Relaxed point defects in Bi4Ti3O12 (Pc)

Each is one defect in a periodic cell, named by the atoms that it adds and removes. Nearby atoms may have rearranged, and its site needn't be the most stable one. Unless it was free, the lattice is the bulk crystal's, which may come from another functional.

F in place of one O atom (Bi32FO95Ti24, charge +1), loosely relaxed in r2SCAN:
152
Lattice="-1.7951 0 10.7789 -0.8976 -10.8207 5.3895 15.8954 0 5.407" pbc="T T T"
O 3.339 -0.101 2.168
Bi 1.742 -4.034 3.045
O 1.323 -1.71 3.461
Ti 3.713 -1.348 3.631
O 5.419 -1.054 3.937
Bi 9.049 -1.479 4.143
O -0.558 -5.622 4.619
O -0.549 -0.206 4.661
O 2.893 -5.319 4.865
O 3.24 -2.51 5.208
O 7.532 -5.366 5.407
O 7.514 -2.664 5.402
Bi 1.284 -1.378 5.732
Bi 1.336 -6.768 5.798
O 0.872 -9.097 6.182
O 0.883 -3.709 6.157
Ti 3.262 -9.482 6.335
Ti 3.26 -4.059 6.321
Bi 6.082 -6.649 6.438
O 12.094 -2.544 6.406
Bi 6.087 -1.244 6.436
O 4.964 -4.359 6.638
O 11.532 -5.146 6.699
Bi 8.6 -3.944 6.831
O 15.205 -2.571 6.958
O -0.976 -5.212 7.349
O -1.023 -10.603 7.355
O 9.476 -7.065 7.393
O 9.523 -1.679 7.428
O 2.429 -5.525 7.547
O 2.441 -0.115 7.558
Ti 11.184 -6.748 7.665
Bi 13.29 -3.91 7.735
Ti 11.237 -1.298 7.696
O 2.79 -8.318 7.914
O 2.801 -2.921 7.912
O 7.051 -8.163 8.101
O 7.076 -5.46 8.105
O 7.062 -2.752 8.096
O 7.088 -0.052 8.102
F 13.444 -6.416 8.187
Ti 15.372 -1.323 8.335
O 13.416 -0.942 8.284
Bi 0.84 -9.457 8.44
Bi 0.831 -4.037 8.421
O 0.437 -7.136 8.851
O 0.447 -1.703 8.862
Ti 2.809 -6.762 9.033
Ti 2.818 -1.368 9.028
Bi 5.628 -9.592 9.135
O 11.605 -8.249 9.06
Bi 5.628 -4.171 9.13
O 11.62 -2.852 9.078
O 4.512 -6.456 9.332
O 4.523 -1.069 9.332
O 11.127 -5.679 9.369
O 11.061 -0.265 9.391
Bi 8.115 -6.88 9.549
Bi 8.15 -1.48 9.531
O 14.821 -8.241 9.619
O 14.8 -2.848 9.641
O -1.434 -5.611 10.043
O -1.445 -0.193 10.047
O 9.074 -9.133 10.134
O 9.083 -3.743 10.119
O 1.98 -5.314 10.248
O 1.995 -10.73 10.253
Ti 10.8 -9.49 10.357
Ti 10.812 -4.077 10.369
Bi 12.858 -1.355 10.47
O 2.353 -7.917 10.609
Bi 12.795 -6.838 10.561
O 2.344 -2.51 10.607
O 6.639 -10.778 10.795
O 6.605 -8.073 10.796
O 6.633 -5.371 10.795
O 6.617 -2.669 10.791
O 12.974 -9.849 10.948
Ti 14.932 -9.469 11.008
O 12.979 -4.49 10.996
Ti 14.915 -4.094 11.006
Bi 0.393 -6.782 11.122
Bi 0.394 -1.375 11.127
O 0 -9.117 11.559
O -0.027 -3.684 11.573
Ti 2.367 -9.479 11.714
Ti 2.357 -4.071 11.721
O 11.192 -7.926 11.757
Bi 5.176 -6.649 11.833
O 11.16 -2.552 11.765
Bi 5.187 -1.251 11.827
O 4.072 -9.782 12.024
O 4.064 -4.365 12.024
O 10.62 -10.53 12.082
O 10.622 -5.144 12.082
Bi 7.701 -9.352 12.22
Bi 7.705 -3.942 12.218
O 14.331 -7.941 12.303
O 14.386 -2.563 12.333
O -1.884 -10.617 12.746
O -1.878 -5.227 12.745
O 8.621 -7.099 12.818
O 8.62 -1.69 12.812
O 1.542 -5.518 12.944
Ti 10.339 -6.732 13.088
Ti 10.347 -1.343 13.058
Bi 12.419 -9.451 13.153
Bi 12.403 -4.032 13.156
O 1.92 -8.338 13.312
O 1.902 -2.911 13.302
O 6.159 -8.164 13.487
O 6.186 -5.46 13.489
O 6.169 -2.756 13.486
O 6.187 -0.051 13.488
O 12.535 -0.95 13.647
Ti -2.166 -6.78 13.731
Ti 14.482 -6.744 13.718
O 12.534 -6.346 13.66
Ti 14.487 -1.347 13.711
Bi -0.028 -9.509 13.82
O -0.407 -7.127 14.227
Ti 1.918 -6.767 14.406
Bi 4.729 -9.589 14.518
O 10.714 -8.273 14.457
Bi 4.735 -4.174 14.526
O 10.704 -2.856 14.471
O 3.621 -6.461 14.719
O 10.162 -5.684 14.777
O 10.17 -0.266 14.77
Bi 7.24 -6.89 14.93
O 13.937 -8.264 15.022
O 13.939 -2.842 15.042
O 8.17 -9.129 15.521
O 8.181 -3.715 15.539
O 1.105 -10.725 15.645
Ti 9.898 -9.468 15.768
Bi 11.963 -6.781 15.843
Ti 9.909 -4.08 15.768
Bi 11.974 -1.351 15.823
O 1.448 -7.91 16.011
O 5.737 -10.782 16.184
O 5.701 -8.081 16.178
O 12.081 -4.465 16.342
O 12.086 -9.862 16.356
Ti 14.04 -9.476 16.419
Ti 14.021 -4.082 16.416
O 10.258 -7.944 17.162
O 3.171 -9.776 17.423
O 9.729 -10.549 17.472
Bi 6.781 -9.361 17.61
O 13.483 -7.957 17.724
Bi 11.509 -9.456 18.529

F in place of one O atom (Bi32FO95Ti24, charge -1), loosely relaxed in r2SCAN:
152
Lattice="-1.7951 0 10.7789 -0.8976 -10.8207 5.3895 15.8954 0 5.407" pbc="T T T"
O 3.313 -0.113 2.162
Bi 1.762 -4.027 3.068
O 1.326 -1.702 3.464
Ti 3.696 -1.351 3.667
O 5.424 -1.038 3.97
Bi 9.06 -1.481 4.127
O -0.545 -5.623 4.669
O -0.542 -0.209 4.67
O 2.875 -5.321 4.842
O 3.231 -2.53 5.182
O 7.545 -5.351 5.406
O 7.526 -2.644 5.405
Bi 1.3 -6.789 5.724
Bi 1.31 -1.371 5.754
O 0.892 -9.136 6.153
O 0.876 -3.694 6.164
Ti 3.242 -9.489 6.348
Bi 6.076 -6.613 6.402
Ti 3.247 -4.08 6.355
O 12.069 -2.543 6.372
Bi 6.08 -1.206 6.405
O 4.977 -4.372 6.641
O 11.519 -5.14 6.691
Bi 8.624 -3.923 6.809
O 15.262 -2.547 6.93
O -0.998 -10.61 7.369
O 9.512 -7.095 7.431
O -0.992 -5.189 7.373
O 9.517 -1.694 7.446
O 2.428 -5.509 7.534
O 2.447 -0.102 7.551
Ti 11.245 -6.748 7.695
Ti 11.257 -1.337 7.693
Bi 13.302 -4.043 7.76
O 2.798 -8.306 7.862
O 2.791 -2.887 7.879
O 7.05 -8.158 8.105
O 7.06 -5.455 8.115
O 7.072 -2.744 8.107
O 7.102 -0.041 8.101
O 13.425 -6.359 8.27
Ti 15.369 -1.354 8.333
O 13.421 -0.939 8.271
Bi 0.825 -9.524 8.428
Bi 0.854 -4.008 8.448
O 0.522 -7.093 8.842
O 0.432 -1.703 8.844
Ti 2.545 -6.81 8.998
Ti 2.811 -1.345 9.045
Bi 5.618 -9.607 9.11
O 11.609 -8.278 9.063
Bi 5.656 -4.092 9.124
O 11.617 -2.865 9.069
F 4.452 -6.516 9.286
O 4.542 -1.044 9.349
O 11.072 -5.679 9.388
O 11.061 -0.271 9.387
Bi 8.131 -6.875 9.53
Bi 8.179 -1.456 9.519
O 14.835 -8.275 9.625
O 14.819 -2.86 9.629
O 9.064 -9.123 10.148
O -1.41 -5.629 10.066
O 9.069 -3.714 10.139
O -1.457 -0.222 10.059
O 1.972 -10.729 10.236
O 1.983 -5.31 10.253
Ti 10.802 -9.476 10.386
Ti 10.807 -4.068 10.389
Bi 12.852 -6.775 10.454
Bi 12.85 -1.361 10.458
O 2.335 -7.951 10.578
O 2.344 -2.529 10.572
O 6.645 -10.757 10.788
O 6.6 -8.046 10.801
O 6.596 -5.363 10.789
O 6.619 -2.655 10.769
O 12.98 -9.866 10.966
Ti 14.937 -9.486 11.016
O 12.979 -4.469 10.965
Ti 14.933 -4.076 11.028
Bi 0.41 -1.38 11.128
Bi 0.405 -6.777 11.211
O -0.011 -9.113 11.571
O -0.016 -3.7 11.561
Ti 2.356 -9.484 11.744
Ti 2.355 -4.073 11.741
O 11.17 -7.951 11.761
O 11.173 -2.543 11.762
Bi 5.175 -1.216 11.808
Bi 5.195 -6.646 11.914
O 4.086 -9.795 12.049
O 10.627 -10.549 12.082
O 10.625 -5.141 12.083
O 4.072 -4.371 12.087
Bi 7.719 -9.328 12.193
Bi 7.714 -3.921 12.195
O 14.41 -7.952 12.325
O 14.363 -2.543 12.32
O -1.908 -10.595 12.759
O 8.616 -7.096 12.825
O -1.894 -5.193 12.756
O 8.623 -1.708 12.815
O 1.524 -5.519 12.934
Bi 12.409 -9.447 13.146
Ti 10.35 -6.749 13.08
Bi 12.41 -4.036 13.149
Ti 10.356 -1.337 13.082
O 1.897 -8.296 13.267
O 1.892 -2.897 13.279
O 6.163 -8.141 13.487
O 6.196 -5.465 13.504
O 6.177 -2.759 13.482
O 6.189 -0.053 13.489
Ti 14.491 -6.745 13.721
O 12.559 -6.364 13.657
Ti 14.474 -1.331 13.714
O 12.522 -0.943 13.658
Bi -0.028 -9.455 13.845
O -0.463 -7.125 14.229
O 10.714 -8.276 14.45
Ti 1.913 -6.756 14.443
Bi 4.73 -9.606 14.507
Bi 4.727 -4.161 14.511
O 10.717 -2.866 14.457
O 3.641 -6.438 14.732
O 10.182 -5.681 14.774
O 10.166 -0.268 14.775
Bi 7.269 -6.898 14.945
O 13.985 -8.268 15.015
O 13.931 -2.868 15.017
O 8.169 -9.121 15.522
O 8.173 -3.718 15.534
O 1.09 -10.736 15.627
Ti 9.907 -9.476 15.775
Bi 11.954 -6.783 15.846
Ti 9.914 -4.07 15.777
Bi 11.958 -1.362 15.844
O 1.45 -7.949 15.949
O 5.746 -10.766 16.188
O 5.719 -8.06 16.183
O 12.085 -9.859 16.34
Ti 14.046 -9.483 16.415
O 12.084 -4.476 16.351
Ti 14.041 -4.078 16.413
O 10.269 -7.948 17.146
O 3.17 -9.816 17.448
O 9.728 -10.552 17.465
Bi 6.798 -9.324 17.617
O 13.472 -7.944 17.698
Bi 11.51 -9.444 18.53
Ti 13.58 -6.746 19.102

F in place of one O atom (Bi32FO95Ti24, atomic moments summing to 0.9 μB), loosely relaxed in r2SCAN:
152
Lattice="-1.7951 0 10.7789 -0.8976 -10.8207 5.3895 15.8954 0 5.407" pbc="T T T"
O 3.314 -0.117 2.166
Bi 1.75 -4.032 3.065
O 1.326 -1.7 3.466
Ti 3.698 -1.355 3.66
O 5.417 -1.045 3.963
Bi 9.059 -1.475 4.131
O -0.541 -5.618 4.663
O -0.542 -0.206 4.665
O 2.874 -5.322 4.846
O 3.229 -2.521 5.195
O 7.543 -5.355 5.404
O 7.526 -2.647 5.403
Bi 1.288 -6.791 5.723
Bi 1.303 -1.369 5.753
O 0.898 -9.139 6.156
O 0.876 -3.689 6.167
Ti 3.244 -9.488 6.343
Ti 3.244 -4.08 6.35
Bi 6.073 -6.617 6.408
O 12.066 -2.545 6.379
Bi 6.085 -1.209 6.411
O 4.967 -4.368 6.632
O 11.516 -5.134 6.701
Bi 8.621 -3.927 6.813
O 15.258 -2.551 6.933
O -0.996 -10.612 7.365
O 9.517 -7.088 7.423
O -0.986 -5.193 7.366
O 9.525 -1.692 7.441
O 2.426 -5.508 7.536
O 2.447 -0.106 7.556
Ti 11.247 -6.746 7.679
Ti 11.26 -1.336 7.678
Bi 13.306 -4.043 7.757
O 2.808 -8.316 7.875
O 2.792 -2.895 7.893
O 7.051 -8.156 8.103
O 7.06 -5.451 8.111
O 7.073 -2.741 8.106
O 7.101 -0.039 8.1
O 13.428 -6.36 8.271
Ti 15.369 -1.355 8.332
O 13.419 -0.936 8.273
Bi 0.817 -9.527 8.423
Bi 0.843 -4.014 8.446
O 0.531 -7.097 8.847
O 0.43 -1.704 8.849
Ti 2.553 -6.815 8.992
Ti 2.815 -1.348 9.038
Bi 5.618 -9.601 9.114
O 11.603 -8.278 9.066
Bi 5.661 -4.091 9.131
O 11.615 -2.865 9.076
F 4.455 -6.51 9.293
O 4.536 -1.055 9.342
O 11.071 -5.684 9.395
O 11.058 -0.275 9.395
Bi 8.128 -6.867 9.532
Bi 8.178 -1.449 9.522
O 14.841 -8.272 9.626
O 14.818 -2.853 9.632
O 9.07 -9.128 10.142
O -1.398 -5.618 10.057
O 9.076 -3.718 10.136
O -1.461 -0.221 10.056
O 1.978 -10.731 10.241
O 1.976 -5.304 10.261
Ti 10.804 -9.479 10.369
Bi 12.855 -6.776 10.449
Ti 10.809 -4.072 10.377
Bi 12.856 -1.361 10.455
O 2.339 -7.94 10.597
O 2.343 -2.518 10.588
O 6.645 -10.76 10.786
O 6.602 -8.049 10.799
O 6.598 -5.363 10.789
O 6.62 -2.658 10.77
O 12.98 -9.863 10.968
Ti 14.937 -9.484 11.015
O 12.979 -4.473 10.966
Ti 14.934 -4.075 11.026
Bi 0.399 -1.376 11.128
Bi 0.399 -6.774 11.203
O -0.008 -9.119 11.577
O -0.018 -3.688 11.566
Ti 2.357 -9.48 11.739
Ti 2.352 -4.07 11.735
O 11.163 -7.949 11.764
O 11.172 -2.544 11.771
Bi 5.18 -1.219 11.814
Bi 5.191 -6.647 11.909
O 4.08 -9.791 12.044
O 10.625 -10.544 12.093
O 10.622 -5.135 12.092
O 4.062 -4.365 12.076
Bi 7.717 -9.334 12.197
Bi 7.714 -3.927 12.201
O 14.423 -7.954 12.325
O 14.361 -2.549 12.323
O -1.913 -10.597 12.756
O 8.621 -7.088 12.813
O -1.887 -5.198 12.75
O 8.63 -1.704 12.812
O 1.519 -5.519 12.938
Bi 12.409 -9.449 13.141
Ti 10.35 -6.748 13.062
Bi 12.414 -4.034 13.146
Ti 10.36 -1.333 13.068
O 1.898 -8.308 13.284
O 1.895 -2.909 13.295
O 6.162 -8.14 13.487
O 6.192 -5.463 13.503
O 6.177 -2.755 13.481
O 6.189 -0.049 13.49
Ti 14.491 -6.746 13.718
O 12.565 -6.367 13.658
Ti 14.473 -1.331 13.713
O 12.519 -0.94 13.658
Bi -0.037 -9.456 13.843
O -0.461 -7.13 14.234
Ti 1.91 -6.76 14.438
Bi 4.732 -9.601 14.51
O 10.706 -8.276 14.452
Bi 4.729 -4.157 14.515
O 10.716 -2.866 14.466
O 3.629 -6.44 14.729
O 10.184 -5.686 14.781
O 10.163 -0.273 14.782
Bi 7.263 -6.888 14.946
O 13.997 -8.262 15.019
O 13.924 -2.862 15.021
O 8.173 -9.128 15.517
O 8.18 -3.725 15.528
O 1.097 -10.737 15.631
Ti 9.905 -9.48 15.758
Bi 11.952 -6.786 15.843
Ti 9.916 -4.073 15.763
Bi 11.967 -1.363 15.841
O 1.452 -7.94 15.963
O 5.744 -10.768 16.188
O 5.717 -8.061 16.182
O 12.085 -9.856 16.338
Ti 14.048 -9.481 16.412
O 12.085 -4.482 16.354
Ti 14.041 -4.079 16.411
O 10.263 -7.946 17.149
O 3.165 -9.812 17.444
O 9.726 -10.547 17.473
Bi 6.798 -9.332 17.617
O 13.477 -7.947 17.699
Bi 11.517 -9.443 18.525
Ti 13.582 -6.748 19.098

One O vacancy (Bi32O95Ti24, charge +2), loosely relaxed in r2SCAN:
151
Lattice="-1.7951 0 10.7789 -0.8976 -10.8207 5.3895 15.8954 0 5.407" pbc="T T T"
O 3.335 -0.093 2.164
Bi 1.773 -4.012 3.04
O 1.302 -1.729 3.456
Ti 3.72 -1.338 3.628
O 5.421 -1.056 3.927
Bi 9.052 -1.485 4.154
O -0.528 -0.169 4.65
O 2.941 -5.326 4.853
O 3.236 -2.512 5.19
O 7.539 -5.38 5.421
O 7.52 -2.675 5.411
Bi 1.29 -1.4 5.718
Bi 1.43 -6.787 5.863
O 0.877 -3.766 6.088
O 0.852 -9.07 6.174
Ti 3.277 -9.509 6.341
Ti 3.29 -4.061 6.301
O 12.12 -2.567 6.441
Bi 6.083 -6.665 6.458
Bi 6.095 -1.26 6.46
O 4.988 -4.34 6.632
Bi 8.606 -3.951 6.845
O 15.159 -2.592 6.984
O -1.019 -10.621 7.323
O -0.949 -5.249 7.302
O 9.442 -7.04 7.379
O 9.534 -1.694 7.435
O 2.447 -5.535 7.532
O 2.431 -0.115 7.545
Ti 11.143 -6.777 7.671
Bi 13.302 -3.904 7.745
Ti 11.245 -1.291 7.699
O 2.762 -8.301 7.893
O 2.778 -2.921 7.878
O 7.048 -8.167 8.115
O 7.068 -5.467 8.122
O 7.064 -2.756 8.102
O 7.102 -0.058 8.111
Ti 15.353 -1.312 8.33
O 13.413 -0.913 8.304
Bi 0.832 -9.453 8.43
Bi 0.831 -4.031 8.388
O 0.43 -7.141 8.846
O 0.458 -1.686 8.853
Ti 2.825 -1.381 9.023
O 11.637 -8.203 9.059
Ti 2.821 -6.767 9.051
Bi 5.627 -4.166 9.146
O 11.669 -2.844 9.081
Bi 5.624 -9.602 9.151
O 4.52 -6.473 9.345
O 11.302 -5.639 9.301
O 4.529 -1.097 9.318
O 11.047 -0.264 9.386
Bi 8.159 -1.492 9.531
O 14.741 -8.196 9.604
Bi 8.087 -6.876 9.575
O 14.748 -2.826 9.647
O 15.103 -5.623 9.912
O -1.426 -5.579 10.006
O -1.431 -0.146 10.015
O 9.086 -9.128 10.136
O 9.108 -3.784 10.064
O 1.981 -5.301 10.222
O 1.973 -10.731 10.251
Ti 10.811 -9.475 10.353
Ti 10.83 -4.078 10.356
Bi 12.847 -1.361 10.478
O 2.34 -7.914 10.613
O 2.335 -2.512 10.594
Bi 12.828 -6.823 10.663
O 6.65 -10.79 10.802
O 6.602 -8.082 10.808
O 6.635 -5.383 10.807
O 6.631 -2.686 10.797
O 12.969 -9.841 10.942
Ti 14.915 -9.462 10.997
Ti 14.891 -4.086 10.999
Bi 0.391 -6.768 11.118
O 12.961 -4.459 11.055
Bi 0.386 -1.391 11.102
O -0.059 -9.06 11.588
O -0.039 -3.686 11.587
Ti 2.378 -9.481 11.722
Ti 2.378 -4.074 11.71
O 11.194 -7.934 11.761
O 11.127 -2.562 11.754
Bi 5.196 -1.271 11.843
Bi 5.175 -6.657 11.866
O 4.078 -9.78 12.012
O 10.623 -5.161 12.049
O 4.082 -4.356 12.002
O 10.627 -10.541 12.067
Bi 7.705 -9.355 12.231
Bi 7.698 -3.954 12.238
O 14.307 -7.954 12.316
O 14.438 -2.576 12.341
O -1.909 -10.595 12.739
O -1.925 -5.254 12.716
O 8.613 -7.109 12.804
O 8.601 -1.683 12.812
O 1.576 -5.523 12.928
Ti 10.327 -1.333 13.046
Ti 10.321 -6.735 13.089
Bi 12.414 -9.446 13.159
Bi 12.355 -4.03 13.178
O 1.927 -8.359 13.322
O 1.896 -2.907 13.292
O 6.163 -8.173 13.498
O 6.2 -5.456 13.498
O 6.179 -2.766 13.499
O 6.19 -0.058 13.498
O 12.533 -6.334 13.627
O 12.537 -1.007 13.63
Ti 14.479 -6.728 13.721
Ti 14.476 -1.348 13.705
Bi -0.013 -9.532 13.826
Ti -2.104 -6.777 13.773
O -0.383 -7.112 14.202
Ti 1.944 -6.769 14.392
Bi 4.739 -9.592 14.531
O 10.711 -8.263 14.464
Bi 4.744 -4.18 14.548
O 10.666 -2.84 14.48
O 3.647 -6.483 14.698
O 10.149 -5.663 14.738
O 10.186 -0.241 14.75
Bi 7.232 -6.903 14.945
O 13.898 -8.223 15.054
O 13.972 -2.798 15.073
O 8.179 -9.11 15.548
O 1.122 -10.727 15.642
O 8.185 -3.724 15.598
Ti 9.902 -9.483 15.777
Bi 11.973 -6.792 15.839
Ti 9.918 -4.097 15.774
Bi 11.954 -1.354 15.81
O 1.443 -7.91 16.021
O 5.746 -10.797 16.193
O 5.699 -8.095 16.189
O 12.068 -9.859 16.347
O 12.081 -4.433 16.302
Ti 14.017 -9.48 16.422
Ti 14.004 -4.078 16.412
O 10.303 -7.938 17.211
O 3.181 -9.782 17.428
O 9.714 -10.557 17.454
O 9.829 -5.221 17.458
Bi 6.769 -9.381 17.622
O 13.278 -7.908 17.767
Bi 11.539 -9.457 18.541

One Ti vacancy (Bi32O96Ti23, charge -4), relaxed in r2SCAN:
151
Lattice="-1.7951 0 10.7789 -0.8976 -10.8207 5.3895 15.8954 0 5.407" pbc="T T T"
O 3.289 -0.08 2.18
Bi 1.745 -4.036 3.067
O 1.319 -1.735 3.486
Ti 3.661 -1.319 3.63
O 5.371 -1.008 3.94
Bi 9.09 -1.486 4.111
O -0.599 -5.66 4.714
O -0.514 -0.235 4.709
O 2.91 -5.311 4.897
O 3.251 -2.507 5.224
O 7.551 -5.343 5.406
O 7.53 -2.643 5.393
Bi 1.282 -6.763 5.754
Bi 1.289 -1.377 5.757
O 0.867 -9.065 6.198
O 0.909 -3.751 6.154
Ti 3.224 -9.484 6.345
Bi 6.123 -6.65 6.409
Ti 3.264 -4.055 6.36
O 12.067 -2.512 6.411
Bi 6.08 -1.242 6.431
O 11.493 -5.13 6.692
O 4.978 -4.356 6.658
Bi 8.668 -3.904 6.797
O 15.28 -2.496 6.909
O -1.028 -10.571 7.41
O 9.542 -7.138 7.448
O -1.117 -4.912 7.374
O 9.524 -1.71 7.475
O 2.481 -5.513 7.574
O 2.378 -0.104 7.595
Ti 11.295 -6.759 7.671
Ti 11.279 -1.27 7.681
Bi 13.234 -4.046 7.754
O 2.865 -8.331 7.929
O 2.81 -2.898 7.908
O 7.086 -8.18 8.081
O 7.099 -5.487 8.099
O 7.08 -2.763 8.083
O 7.077 -0.08 8.095
O 13.423 -6.383 8.261
Ti 15.322 -1.341 8.347
O 13.419 -0.93 8.285
Bi 0.752 -9.344 8.433
Bi 0.731 -4.145 8.416
O 0.703 -7.101 8.903
O 0.445 -1.792 8.883
Ti 2.785 -6.791 9.035
Ti 2.761 -1.384 9.03
Bi 5.643 -9.599 9.113
O 11.612 -8.271 9.097
Bi 5.648 -4.2 9.108
O 11.62 -2.885 9.073
O 4.515 -6.398 9.416
O 11.052 -5.658 9.352
O 4.47 -1.031 9.362
O 11.045 -0.275 9.412
Bi 8.209 -6.915 9.483
Bi 8.206 -1.509 9.489
O 14.883 -8.303 9.558
O 14.788 -2.858 9.608
O 9.072 -9.109 10.125
O 9.058 -3.69 10.106
O -1.426 -0.274 10.09
O -1.552 -5.644 10.187
O 1.943 -10.719 10.273
O 1.99 -5.295 10.3
Ti 10.812 -9.505 10.407
Ti 10.804 -4.1 10.38
Bi 12.902 -6.808 10.543
Bi 12.834 -1.415 10.472
O 2.367 -2.495 10.645
O 2.502 -7.932 10.671
O 6.613 -10.768 10.778
O 6.626 -8.068 10.771
O 6.667 -5.354 10.788
O 6.625 -2.655 10.783
O 12.952 -9.952 10.878
Ti 14.882 -9.435 11.012
Bi 0.279 -6.754 10.991
O 12.93 -4.454 10.982
Ti 14.938 -4.083 11.045
Bi 0.349 -1.375 11.138
O 0.025 -9.094 11.549
O -0.028 -3.729 11.576
Ti 2.341 -9.448 11.723
Ti 2.355 -4.069 11.723
O 11.107 -2.524 11.721
O 11.186 -7.952 11.757
Bi 5.175 -6.632 11.755
Bi 5.188 -1.235 11.788
O 10.524 -10.561 12.042
O 10.463 -5.181 11.997
O 4.073 -4.374 12.035
O 4.034 -9.856 12.087
O 14.207 -8.062 12.129
Bi 7.736 -9.333 12.2
Bi 7.747 -3.924 12.184
O 14.42 -2.396 12.239
O -1.832 -10.566 12.824
O -1.96 -5.121 12.824
O 8.608 -1.705 12.823
O 8.603 -7.221 12.869
O 1.563 -5.489 12.988
Ti 10.372 -1.41 13.044
Ti 10.363 -6.681 13.065
Bi 12.623 -9.247 13.172
Bi 12.699 -4.202 13.214
O 1.925 -8.326 13.343
O 1.878 -2.887 13.312
O 6.173 -8.203 13.479
O 6.217 -5.468 13.476
O 6.188 -2.763 13.486
O 6.183 -0.061 13.473
O 12.309 -6.338 13.583
Ti 14.487 -1.32 13.735
O 12.538 -0.973 13.653
Bi -0.041 -9.405 13.857
O -0.455 -7.046 14.277
Ti 1.901 -6.736 14.41
Bi 4.73 -9.598 14.489
O 10.77 -8.292 14.498
Bi 4.773 -4.192 14.507
O 10.658 -2.858 14.458
O 3.613 -6.452 14.749
O 9.952 -5.65 14.711
Bi 7.333 -6.918 14.845
O 10.158 -0.272 14.773
O 13.844 -8.397 15.034
O 13.984 -2.923 14.97
O 8.206 -9.105 15.534
O 8.165 -3.646 15.585
O 1.017 -10.724 15.655
Bi 12.307 -6.811 15.723
Ti 9.925 -4.109 15.708
Ti 9.968 -9.451 15.752
Bi 11.918 -1.367 15.837
O 1.414 -7.927 16.003
O 5.738 -10.765 16.172
O 5.739 -8.067 16.176
O 12.038 -4.419 16.309
O 12.087 -9.923 16.431
Ti 14.04 -9.535 16.471
Ti 13.987 -4.047 16.457
O 10.279 -7.982 17.191
O 3.141 -9.813 17.39
O 9.712 -10.557 17.51
Bi 6.851 -9.341 17.566
O 13.574 -7.888 17.664
Bi 11.413 -9.483 18.57
Ti 13.548 -6.73 19.1
